Relaxed surfaces of Te4GeSnCaCu2 (R3m)

Miller indices refer to the conventional cell with roughly a = 4.3 Å, c = 43.5 Å. A slab's termination, or an adsorbate's site, needn't be the most stable one. Unless it was free, the lattice is the bulk crystal's, which may come from another functional.

A (10-17) slab (4 Ca, 8 Cu, 4 Ge, 4 Sn and 16 Te atoms), relaxed in r2SCAN+rVV10 with the first 18 atoms held:
36
Lattice="4.3267 0 0 -2.1633 16.9189 0 0 0 26.5593" pbc="T T F"
Cu 2.163 13.54 10.718
Te 0 15.017 11.286
Ge 0 0.202 11.474
Te 2.163 2.23 11.709
Sn 0 4.512 11.791
Te 2.163 6.799 11.869
Ca 0 9.093 11.943
Te 2.163 11.332 12.051
Cu 0 12.784 12.633
Cu 0 15.477 13.926
Te 0 0.034 14.494
Ge 2.163 2.139 14.682
Te 0 4.166 14.917
Sn 2.163 6.448 14.999
Te 0 8.735 15.077
Ca 2.163 11.029 15.151
Te 0 13.268 15.259
Cu 2.163 14.72 15.841
Te 2.163 13.054 8.111
Te 0 0.248 8.544
Ge 0 15.187 8.534
Sn 2.163 2.477 8.725
Te 0 4.791 8.695
Cu 0 11.809 8.687
Ca 2.163 7.037 8.826
Te 0 9.252 8.8
Cu 2.163 10.718 9.461
Cu 0 0.367 17.098
Te 2.163 1.902 17.54
Ge 0 4.135 17.672
Cu 0 16.279 17.907
Te 2.163 6.108 18.053
Sn 0 8.455 18.062
Te 2.163 10.698 18.315
Ca 0 12.937 18.28
Te 2.163 15.105 18.62

A (11-20) slab (5 Ca, 10 Cu, 5 Ge, 5 Sn and 20 Te atoms), relaxed in r2SCAN+rVV10 with the first 9 atoms held:
45
Lattice="7.494 0 0 2.498 14.4848 0 0 0 23.6733" pbc="T T F"
Te 7.494 0.04 11.837
Ge 2.498 1.744 11.837
Te 4.996 3.359 11.837
Sn 7.494 5.27 11.837
Te 2.498 7.187 11.837
Ca 4.996 9.113 11.837
Te 7.494 10.974 11.837
Cu 2.498 11.917 11.837
Cu 7.494 13.554 11.837
Te 7.442 10.907 7.332
Te 4.897 3.28 7.445
Te 2.602 7.145 7.37
Te 9.841 14.403 7.373
Sn 7.748 5.468 7.524
Ca 4.979 9.096 7.589
Ge 2.666 1.811 7.767
Cu 2.11 11.952 8.197
Cu 7.663 13.413 8.264
Ge 6.117 1.527 9.249
Ca 8.791 9.04 9.536
Te 1.159 3.41 9.557
Sn 3.795 5.129 9.607
Te 6.29 7.116 9.566
Cu 6.366 11.678 9.566
Cu 3.385 13.563 9.617
Te 3.819 10.902 9.71
Te 5.933 14.441 9.77
Te 5.933 14.441 13.903
Te 3.819 10.902 13.964
Te 1.159 3.41 14.117
Sn 3.795 5.129 14.066
Te 6.29 7.116 14.107
Ca 8.791 9.04 14.138
Cu 6.366 11.678 14.107
Cu 3.385 13.563 14.056
Ge 6.117 1.527 14.424
Cu 7.663 13.413 15.409
Cu 2.11 11.952 15.477
Ge 2.666 1.811 15.906
Sn 7.748 5.468 16.149
Ca 4.979 9.096 16.085
Te 4.897 3.28 16.228
Te 2.602 7.145 16.304
Te 7.442 10.907 16.341
Te 9.841 14.403 16.3

A (10-17) slab (8 Ca, 16 Cu, 8 Ge, 8 Sn and 32 Te atoms), relaxed in r2SCAN+rVV10 with the first 26 atoms held:
72
Lattice="8.6533 0 0 -2.1633 16.9189 0 0 0 27.8517" pbc="T T F"
Cu 2.163 5.795 12.01
Cu 6.49 5.795 12.01
Te 0 7.271 12.578
Te 4.327 7.271 12.578
Ge 2.163 9.376 12.767
Ge 6.49 9.376 12.767
Te 0 11.404 13.002
Te 4.327 11.404 13.002
Sn 2.163 13.686 13.083
Sn 6.49 13.686 13.083
Ca 0 1.348 13.236
Ca 4.327 1.348 13.236
Te 0 15.973 13.162
Te 4.327 15.973 13.162
Te 2.163 3.586 13.344
Te 6.49 3.586 13.344
Cu 0 5.039 13.926
Cu 4.327 5.039 13.926
Cu 0 7.732 15.218
Cu 4.327 7.732 15.218
Te 2.163 9.208 15.786
Te 6.49 9.208 15.786
Ge 0 11.312 15.975
Ge 4.327 11.312 15.975
Te 2.163 13.34 16.21
Te 6.49 13.34 16.21
Cu 2.129 16.74 8.464
Te 2.133 14.319 8.81
Te 2.178 5.109 9.313
Te 6.522 5.165 9.323
Ge 4.286 7.904 9.674
Ge 0.079 6.933 9.774
Te 2.122 9.447 9.814
Te 6.48 9.624 9.783
Te 4.324 1.733 10.032
Sn 4.277 11.625 9.988
Sn -0.056 11.863 10.017
Te 6.473 13.942 9.998
Te -0.019 1.48 10.089
Cu 0.006 4.131 10.245
Ca -0.05 16.19 10.166
Ca 4.329 16.187 10.158
Cu 4.336 5.613 10.572
Cu 2.11 2.89 10.803
Cu 6.522 2.937 10.787
Te 4.294 1.009 16.443
Te -0.033 1.016 16.451
Ca 2.121 3.334 16.546
Te -0.081 5.546 16.542
Te 4.277 5.563 16.514
Sn -0.003 15.603 16.498
Sn 4.332 15.604 16.463
Ca 6.434 3.327 16.557
Cu 6.384 7.073 17.386
Cu 1.649 7.269 17.491
Cu 6.532 9.524 18.406
Cu 2.164 9.554 18.471
Te 4.312 10.978 18.782
Te -0.022 11.092 18.777
Ge 2.506 13.063 18.99
Ge 6.573 13.335 18.98
Cu -0.015 8.511 19.208
Sn 0.086 0.719 19.431
Sn 4.352 0.883 19.427
Te 4.309 15.238 19.403
Te -0.047 15.324 19.421
Ca 4.284 5.319 19.551
Te 2.116 3.006 19.682
Te 6.431 3.045 19.688
Ca -0.063 5.34 19.651
Te 2.145 7.451 20.047
Te 6.395 7.477 19.972

A (1 0 -1 10) slab (4 Ca, 8 Cu, 4 Ge, 4 Sn and 16 Te atoms), relaxed in r2SCAN+rVV10 with the first 18 atoms held:
36
Lattice="4.3267 0 0 0 19.1262 0 0 0 24.9982" pbc="T T F"
Te 2.163 10.758 10.348
Ca 0 8.533 10.617
Cu 0 12.287 10.678
Te 2.163 6.259 10.929
Sn 0 3.991 11.235
Te 2.163 1.728 11.537
Cu 0 15.159 11.501
Ge 0 18.816 11.646
Te 2.163 16.709 11.813
Te 0 13.205 13.185
Ca 2.163 10.98 13.455
Cu 2.163 14.734 13.516
Te 0 8.706 13.766
Sn 2.163 6.438 14.073
Cu 2.163 17.606 14.338
Te 0 4.175 14.375
Ge 2.163 2.136 14.483
Te 0 0.03 14.65
Te 0 8.253 7.401
Ca 2.163 6.018 7.872
Te 0 3.762 8.162
Cu 2.163 9.146 8.367
Sn 2.163 1.517 8.53
Te 0 18.432 8.774
Te 0 14.33 8.941
Ge 2.163 16.489 9.072
Cu 2.163 13.26 9.756
Cu 0 16.715 15.369
Te 2.163 15.611 16.108
Ca 0 13.377 16.213
Cu 0 1.992 16.319
Te 2.163 11.23 16.603
Sn 0 8.898 16.778
Te 2.163 6.684 17.084
Ge 0 4.534 17.176
Te 2.163 2.424 17.623

A (10-14) slab (6 Ca, 12 Cu, 6 Ge, 6 Sn and 24 Te atoms), relaxed in r2SCAN+rVV10 with the first 20 atoms held:
54
Lattice="8.6533 0 0 0 15.3222 0 0 0 25.6467" pbc="T T F"
Sn 2.163 6.204 11.052
Sn 6.49 6.204 11.052
Te 0 8.424 11.608
Te 4.327 8.424 11.608
Cu 0 15.257 11.893
Cu 4.327 15.257 11.893
Ca 2.163 10.652 12.16
Ca 6.49 10.652 12.16
Te 0 12.818 12.735
Te 4.327 12.818 12.735
Te 2.163 1.259 12.758
Te 6.49 1.259 12.758
Ge 0 3.278 13.383
Ge 4.327 3.278 13.383
Cu 2.163 14.116 13.608
Cu 6.49 14.116 13.608
Te 2.163 5.211 14.037
Te 6.49 5.211 14.037
Sn 0 7.425 14.594
Sn 4.327 7.425 14.594
Sn 8.637 5.215 7.634
Te 2.154 7.08 8.038
Te 6.455 7.078 8.083
Ca 8.637 9.22 8.663
Ca 4.307 9.269 8.682
Te 2.153 11.453 9.12
Te 6.471 11.455 9.101
Te 4.329 15.305 9.204
Te 8.647 0.004 9.252
Cu 2.157 13.978 9.536
Cu 6.505 13.967 9.549
Ge 2.357 1.936 10.073
Ge 6.467 1.98 10.096
Cu 4.321 12.736 10.073
Cu 8.652 12.735 10.067
Te 8.644 4.024 10.4
Te 4.334 3.965 10.551
Te 6.487 9.621 15.205
Cu 2.185 0.892 15.328
Te 2.167 9.638 15.251
Cu 6.477 1.276 15.639
Ca 4.376 11.842 15.609
Ca 8.612 11.836 15.606
Cu 8.623 15.179 15.848
Cu 4.373 15.176 15.892
Te 0.123 2.391 16.119
Te 4.197 2.376 16.275
Te 2.167 13.87 16.398
Te 6.501 13.918 16.372
Ge 6.439 4.011 16.533
Ge 2.182 4.869 16.841
Te 0.053 6.518 17.535
Te 4.311 6.513 17.528
Sn 2.173 8.384 18.05
